Relaxed point defects in CaNiIr (Imma)

Each is one defect in a periodic cell, named by the atoms that it adds and removes. Nearby atoms may have rearranged, and its site needn't be the most stable one. Unless it was free, the lattice is the bulk crystal's, which may come from another functional.

One Ni vacancy (Ca16Ir16Ni15, net moment 3.4 μB), relaxed in r2SCAN:
47
Lattice="0 -10.2782 0 -5.1934 5.1391 7.3568 -5.1934 -5.1391 -7.3568" pbc="T T T"
Ni -5.193 -12.741 -7.268
Ir -6.467 -14.056 -5.469
Ir -3.92 -14.056 -5.469
Ir -3.896 -8.969 -5.519
Ca -5.193 -11.508 -4.55
Ca -5.193 -6.391 -4.591
Ni -7.79 -10.263 -3.67
Ni -2.597 -10.263 -3.67
Ni -2.597 -7.709 -3.678
Ni -2.597 -2.57 -3.678
Ca -5.193 -8.97 -2.748
Ca -5.193 -3.838 -2.745
Ir -6.5 -11.546 -1.826
Ir -3.887 -11.546 -1.826
Ir -6.493 -6.427 -1.838
Ir -3.894 -6.427 -1.838
Ir -1.297 -6.448 -1.837
Ca -7.833 -9 -0.888
Ca -2.554 -9 -0.888
Ca -7.785 -3.868 -0.917
Ca -2.602 -3.868 -0.917
Ni -5.193 -7.717 -0.007
Ni -5.193 -5.139 0
Ni 0 -5.139 0
Ni -5.193 -2.561 0.007
Ni -5.193 0 0
Ca -7.785 -6.411 0.917
Ca -2.602 -6.411 0.917
Ca -7.833 -1.278 0.888
Ca -2.554 -1.278 0.888
Ir -6.493 -3.851 1.838
Ir -3.894 -3.851 1.838
Ir -1.297 -3.83 1.837
Ir -6.5 1.268 1.826
Ir -3.887 1.268 1.826
Ca -5.193 -6.44 2.745
Ca -5.193 -1.308 2.748
Ni -2.597 -2.57 3.678
Ni -7.79 -0.015 3.67
Ni -2.597 -0.015 3.67
Ni -2.597 2.57 3.678
Ca -5.193 -3.887 4.591
Ca -5.193 1.23 4.55
Ir -3.896 -1.309 5.519
Ir -6.467 3.778 5.469
Ir -3.92 3.778 5.469
Ni -5.193 2.462 7.268
